Relaxed structures from a DFT study of the reaction BCl3(g) + H* → BCl2* + HCl(g) (exchange with a surface group; the two bonds swap partners) at a surface Si atom on H-covered Si(111)

They can include metastable forms, forms that only their symmetry keeps from distorting, and reference structures, such as a clean host or a free molecule. Many lattices were held, and may come from another functional. Learned potentials proposed many of the starting structures, and made any amorphous part.

A slab (1 B, 3 Cl, 18 H and 72 Si atoms), relaxed in r2SCAN+rVV10 with the first 27 atoms held:
94
Lattice="11.5311 0 0 -5.7655 9.9862 0 0 0 27.5" pbc="T T F"
H 0 0 6
H 3.844 0 6
H 7.687 0 6
H -1.922 3.329 6
H 1.922 3.329 6
H 5.765 3.329 6
H -3.844 6.657 6
H 0 6.657 6
H 3.844 6.657 6
Si 0 0 7.49
Si 3.844 0 7.49
Si 7.687 0 7.49
Si -1.922 3.329 7.49
Si 1.922 3.329 7.49
Si 5.765 3.329 7.49
Si -3.844 6.657 7.49
Si 0 6.657 7.49
Si 3.844 6.657 7.49
Si 0 2.219 8.275
Si 3.844 2.219 8.275
Si 7.687 2.219 8.275
Si -1.922 5.548 8.275
Si 1.922 5.548 8.275
Si 5.766 5.548 8.275
Si -3.844 8.877 8.275
Si 0 8.877 8.275
Si 3.844 8.877 8.275
Si 0 2.219 10.623
Si 3.844 2.219 10.622
Si 7.689 2.219 10.623
Si -1.922 5.548 10.622
Si 1.923 5.548 10.623
Si 5.766 5.548 10.622
Si -3.843 8.876 10.622
Si 0 8.877 10.622
Si 3.844 8.877 10.623
Si 1.923 1.109 11.405
Si 5.767 1.109 11.407
Si 9.611 1.109 11.408
Si 0.001 4.438 11.407
Si 3.845 4.438 11.405
Si 7.689 4.437 11.406
Si -1.921 7.767 11.406
Si 1.923 7.767 11.407
Si 5.767 7.767 11.405
Si 1.925 1.107 13.755
Si 5.768 1.109 13.758
Si 9.611 1.109 13.759
Si 0.001 4.438 13.757
Si 3.845 4.438 13.756
Si 7.69 4.437 13.758
Si -1.921 7.767 13.756
Si 1.924 7.767 13.757
Si 5.77 7.766 13.755
Si 7.69 -0.001 14.544
Si -1.919 3.328 14.544
Si 1.924 3.326 14.537
Si 5.768 3.328 14.542
Si -3.84 6.655 14.542
Si 0.001 6.657 14.54
Si 3.848 6.657 14.537
Si -5.762 9.985 14.541
Si -1.918 9.985 14.542
Si 3.847 -0.001 16.893
Si 7.69 0 16.895
Si -1.919 3.329 16.895
Si 1.924 3.322 16.887
Si 5.768 3.329 16.893
Si -3.84 6.656 16.893
Si -0.001 6.659 16.89
Si 3.851 6.659 16.886
Si -5.762 9.985 16.892
Si 1.926 5.546 17.625
Si 0.003 2.217 17.654
Si 3.847 2.218 17.653
Si 7.69 2.219 17.653
Si -1.919 5.547 17.657
Si 5.769 5.548 17.653
Si -3.84 8.876 17.653
Si 0.003 8.877 17.656
Si 3.847 8.875 17.654
H 0.008 2.216 19.149
H 3.844 2.218 19.148
H 7.689 2.22 19.149
H 1.93 5.544 19.117
H 5.767 5.55 19.148
H -3.84 8.876 19.148
H 3.85 8.872 19.149
H -1.918 5.55 19.152
H 0 8.875 19.151
Cl 1.86 7.306 21.65
Cl 0.391 4.673 21.655
Cl 3.404 4.717 21.698
B 1.886 5.565 21.656

A slab (1 B, 3 Cl, 18 H and 72 Si atoms), relaxed in r2SCAN+rVV10 with the first 27 atoms held:
94
Lattice="11.5311 0 0 -5.7655 9.9862 0 0 0 27.5" pbc="T T F"
H 0 0 6
H 3.844 0 6
H 7.687 0 6
H -1.922 3.329 6
H 1.922 3.329 6
H 5.765 3.329 6
H -3.844 6.657 6
H 0 6.657 6
H 3.844 6.657 6
Si 0 0 7.49
Si 3.844 0 7.49
Si 7.687 0 7.49
Si -1.922 3.329 7.49
Si 1.922 3.329 7.49
Si 5.765 3.329 7.49
Si -3.844 6.657 7.49
Si 0 6.657 7.49
Si 3.844 6.657 7.49
Si 0 2.219 8.275
Si 3.844 2.219 8.275
Si 7.687 2.219 8.275
Si -1.922 5.548 8.275
Si 1.922 5.548 8.275
Si 5.766 5.548 8.275
Si -3.844 8.877 8.275
Si 0 8.877 8.275
Si 3.844 8.877 8.275
Si 0 2.219 10.623
Si 3.845 2.219 10.622
Si 7.687 2.218 10.62
Si -1.922 5.548 10.623
Si 1.921 5.547 10.623
Si 5.764 5.546 10.622
Si -3.842 8.877 10.624
Si 0.002 8.876 10.622
Si 3.842 8.877 10.622
Si 1.924 1.112 11.405
Si 5.767 1.108 11.406
Si 9.608 1.11 11.406
Si 0 4.438 11.409
Si 3.842 4.437 11.409
Si 7.688 4.436 11.404
Si -1.918 7.767 11.406
Si 1.922 7.765 11.411
Si 5.764 7.766 11.399
Si 5.764 7.764 13.745
Si 1.928 1.113 13.756
Si 5.768 1.107 13.758
Si 9.606 1.111 13.757
Si 0 4.436 13.76
Si 3.842 4.438 13.762
Si 7.689 4.435 13.754
Si -1.916 7.768 13.756
Si 1.924 7.765 13.765
Si 3.847 0 14.545
Si -1.921 3.328 14.548
Si 5.766 3.327 14.539
Si -3.842 6.658 14.521
Si 0.002 6.653 14.549
Si 3.848 6.657 14.548
Si -5.762 9.984 14.517
Si 1.923 9.984 14.549
Si 1.921 3.33 14.553
Si 0.012 0.001 16.858
Si 3.847 0.001 16.896
Si 7.683 0 16.903
Si 1.915 3.327 16.909
Si 5.766 3.327 16.888
Si 9.604 3.326 16.901
Si -0.007 6.649 16.903
Si -3.843 6.661 16.862
Si 3.852 6.65 16.902
Si 5.784 5.545 17.647
Si -3.844 8.873 17.639
Si 3.859 8.882 17.624
Si -0.008 2.204 17.653
Si 3.845 2.221 17.659
Si 7.683 2.22 17.661
Si -1.94 5.549 17.652
Si 1.93 5.553 17.682
Si -0.001 8.869 17.662
H -0.018 2.132 19.143
H 5.826 5.541 19.139
H -2 5.577 19.142
H -3.862 8.867 19.134
H 3.911 8.905 19.123
H 3.851 2.225 19.154
H 7.679 2.23 19.154
H -0.006 8.86 19.157
B 1.888 5.534 19.698
Cl 0.564 4.77 20.544
H 2.755 9.444 20.47
Cl 3.156 6.263 20.655
Cl 2.021 9.897 21.424

A slab (1 B, 3 Cl, 18 H and 72 Si atoms), relaxed in r2SCAN+rVV10 with the first 27 atoms held:
94
Lattice="11.5311 0 0 -5.7655 9.9862 0 0 0 27.5" pbc="T T F"
H 0 0 6
H 3.844 0 6
H 7.687 0 6
H -1.922 3.329 6
H 1.922 3.329 6
H 5.765 3.329 6
H -3.844 6.657 6
H 0 6.657 6
H 3.844 6.657 6
Si 0 0 7.49
Si 3.844 0 7.49
Si 7.687 0 7.49
Si -1.922 3.329 7.49
Si 1.922 3.329 7.49
Si 5.765 3.329 7.49
Si -3.844 6.657 7.49
Si 0 6.657 7.49
Si 3.844 6.657 7.49
Si 0 2.219 8.275
Si 3.844 2.219 8.275
Si 7.687 2.219 8.275
Si -1.922 5.548 8.275
Si 1.922 5.548 8.275
Si 5.766 5.548 8.275
Si -3.844 8.877 8.275
Si 0 8.877 8.275
Si 3.844 8.877 8.275
Si 0 2.219 10.623
Si 3.844 2.218 10.622
Si 7.688 2.218 10.623
Si -1.922 5.547 10.622
Si 1.923 5.547 10.623
Si 5.766 5.548 10.622
Si -3.843 8.876 10.621
Si 0 8.876 10.622
Si 3.844 8.876 10.623
Si 1.922 1.108 11.405
Si 5.767 1.108 11.407
Si 9.61 1.109 11.407
Si 0.001 4.438 11.407
Si 3.845 4.437 11.406
Si 7.688 4.438 11.406
Si -1.922 7.767 11.405
Si 1.922 7.766 11.407
Si 5.767 7.767 11.405
Si 1.924 1.108 13.756
Si 5.767 1.108 13.758
Si 9.61 1.109 13.758
Si 0.001 4.438 13.757
Si 3.845 4.437 13.756
Si 7.689 4.438 13.757
Si -1.922 7.767 13.756
Si 1.923 7.767 13.758
Si 5.768 7.767 13.755
Si 0.002 -0.001 14.541
Si -1.92 3.328 14.542
Si 1.923 3.326 14.539
Si 5.767 3.327 14.541
Si -3.842 6.656 14.542
Si -0.001 6.658 14.539
Si 3.847 6.657 14.537
Si -1.92 9.985 14.542
Si 1.924 9.985 14.544
Si 3.846 0 16.894
Si -1.92 3.328 16.892
Si 1.923 3.323 16.889
Si 5.767 3.328 16.892
Si -3.841 6.656 16.893
Si -0.004 6.66 16.889
Si 3.851 6.659 16.887
Si -5.764 9.985 16.892
Si 1.923 9.985 16.895
Si 1.924 5.548 17.621
Si 0.001 2.217 17.654
Si 3.847 2.219 17.654
Si 7.69 2.218 17.652
Si -1.92 5.545 17.655
Si 5.768 5.546 17.653
Si -3.842 8.875 17.652
Si 0.002 8.877 17.656
Si 3.846 8.876 17.654
H 0.002 2.218 19.149
H 3.846 2.221 19.149
H 7.69 2.22 19.148
H 5.767 5.546 19.148
H 1.925 5.552 19.112
H -3.842 8.875 19.148
H 3.848 8.872 19.149
H -1.918 5.545 19.15
H 0.002 8.875 19.151
Cl 1.863 3.838 21.622
B 1.909 5.578 21.606
Cl 3.44 6.409 21.623
Cl 0.425 6.487 21.611

A slab (1 B, 3 Cl, 18 H and 72 Si atoms), relaxed in r2SCAN+rVV10 with the first 27 atoms held:
94
Lattice="11.5311 0 0 -5.7655 9.9862 0 0 0 27.5" pbc="T T F"
H 0 0 6
H 3.844 0 6
H 7.687 0 6
H -1.922 3.329 6
H 1.922 3.329 6
H 5.765 3.329 6
H -3.844 6.657 6
H 0 6.657 6
H 3.844 6.657 6
Si 0 0 7.49
Si 3.844 0 7.49
Si 7.687 0 7.49
Si -1.922 3.329 7.49
Si 1.922 3.329 7.49
Si 5.765 3.329 7.49
Si -3.844 6.657 7.49
Si 0 6.657 7.49
Si 3.844 6.657 7.49
Si 0 2.219 8.275
Si 3.844 2.219 8.275
Si 7.687 2.219 8.275
Si -1.922 5.548 8.275
Si 1.922 5.548 8.275
Si 5.766 5.548 8.275
Si -3.844 8.877 8.275
Si 0 8.877 8.275
Si 3.844 8.877 8.275
Si 0 2.219 10.623
Si 3.844 2.219 10.622
Si 7.689 2.218 10.623
Si -1.922 5.547 10.622
Si 1.922 5.547 10.623
Si 5.766 5.548 10.622
Si -3.844 8.876 10.621
Si 0 8.877 10.622
Si 3.844 8.876 10.623
Si 1.923 1.108 11.405
Si 5.767 1.109 11.406
Si 9.61 1.109 11.408
Si 0 4.438 11.407
Si 3.845 4.438 11.405
Si 7.688 4.437 11.407
Si -1.922 7.767 11.406
Si 1.922 7.766 11.407
Si 5.767 7.767 11.405
Si 1.924 1.107 13.756
Si 5.768 1.108 13.758
Si 9.611 1.109 13.759
Si 0.001 4.437 13.757
Si 3.845 4.438 13.756
Si 7.689 4.437 13.758
Si -1.921 7.767 13.755
Si 1.923 7.767 13.757
Si 5.769 7.766 13.755
Si -1.92 3.328 14.544
Si 1.924 3.325 14.537
Si 5.767 3.328 14.542
Si -3.841 6.656 14.542
Si 0 6.657 14.54
Si 3.847 6.657 14.537
Si -5.763 9.985 14.542
Si -1.919 9.984 14.542
Si 1.924 9.985 14.544
Si 3.846 0 16.893
Si -1.921 3.328 16.895
Si 1.923 3.322 16.886
Si 5.766 3.328 16.893
Si -3.841 6.657 16.894
Si -0.002 6.659 16.89
Si 3.85 6.66 16.886
Si -5.763 9.985 16.893
Si 1.923 9.985 16.895
Si 1.926 5.546 17.622
Si 0.002 2.217 17.654
Si 3.845 2.218 17.653
Si 7.688 2.218 17.653
Si -1.92 5.547 17.656
Si 5.768 5.547 17.652
Si -3.841 8.876 17.654
Si 0.002 8.876 17.656
Si 3.846 8.876 17.654
H 0.007 2.217 19.149
H 3.841 2.22 19.149
H 7.688 2.219 19.149
H 1.93 5.543 19.114
H 5.766 5.55 19.148
H -3.841 8.876 19.149
H 3.849 8.871 19.149
H -1.918 5.549 19.151
H 0 8.874 19.151
Cl 0.476 4.609 21.636
Cl 3.489 4.707 21.64
B 1.954 5.527 21.62
Cl 1.899 7.267 21.629

A slab (1 B, 2 Cl, 17 H and 72 Si atoms), relaxed in r2SCAN+rVV10 with the first 27 atoms held:
92
Lattice="11.5311 0 0 -5.7655 9.9862 0 0 0 27.5" pbc="T T F"
H 0 0 6
H 3.844 0 6
H 7.687 0 6
H -1.922 3.329 6
H 1.922 3.329 6
H 5.765 3.329 6
H -3.844 6.657 6
H 0 6.657 6
H 3.844 6.657 6
Si 0 0 7.49
Si 3.844 0 7.49
Si 7.687 0 7.49
Si -1.922 3.329 7.49
Si 1.922 3.329 7.49
Si 5.765 3.329 7.49
Si -3.844 6.657 7.49
Si 0 6.657 7.49
Si 3.844 6.657 7.49
Si 0 2.219 8.275
Si 3.844 2.219 8.275
Si 7.687 2.219 8.275
Si -1.922 5.548 8.275
Si 1.922 5.548 8.275
Si 5.766 5.548 8.275
Si -3.844 8.877 8.275
Si 0 8.877 8.275
Si 3.844 8.877 8.275
Si 0.001 2.22 10.623
Si 3.845 2.22 10.622
Si 7.688 2.218 10.62
Si -1.922 5.547 10.623
Si 1.922 5.547 10.623
Si 5.765 5.546 10.621
Si -3.842 8.877 10.624
Si 0.002 8.876 10.622
Si 3.842 8.876 10.622
Si 1.925 1.111 11.407
Si 5.767 1.108 11.405
Si 9.61 1.11 11.405
Si 0.001 4.438 11.41
Si 3.843 4.438 11.409
Si 7.688 4.435 11.404
Si -1.917 7.767 11.407
Si 1.923 7.765 11.411
Si 5.765 7.765 11.399
Si 5.765 7.763 13.746
Si 1.928 1.112 13.757
Si 5.768 1.107 13.756
Si 9.609 1.11 13.755
Si 0.001 4.437 13.762
Si 3.844 4.439 13.762
Si 7.691 4.434 13.754
Si -1.915 7.767 13.758
Si 1.925 7.764 13.764
Si -1.92 3.327 14.548
Si 5.767 3.326 14.539
Si -3.842 6.657 14.523
Si -5.761 9.983 14.519
Si -1.917 9.985 14.545
Si 1.924 9.984 14.543
Si 1.923 3.33 14.552
Si 0.004 6.653 14.553
Si 3.849 6.657 14.551
Si 1.914 3.326 16.907
Si 5.767 3.327 16.888
Si 9.607 3.325 16.901
Si -0.003 6.648 16.909
Si -3.842 6.66 16.865
Si 3.853 6.657 16.905
Si -5.759 9.982 16.861
Si -1.918 9.985 16.897
Si 1.925 9.983 16.893
Si 5.783 5.545 17.646
Si -3.844 8.873 17.639
Si 3.857 8.885 17.645
Si -0.006 2.199 17.651
Si 3.845 2.22 17.656
Si 7.684 2.215 17.654
Si -1.938 5.547 17.652
Si 1.935 5.552 17.682
Si 0.006 8.872 17.659
H -0.014 2.132 19.142
H 7.681 2.217 19.149
H 5.826 5.538 19.139
H -1.998 5.571 19.143
H -3.86 8.866 19.134
H 3.877 8.925 19.137
H 3.85 2.225 19.152
H 0.009 8.873 19.155
B 1.895 5.52 19.697
Cl 0.577 4.742 20.544
Cl 3.158 6.255 20.657
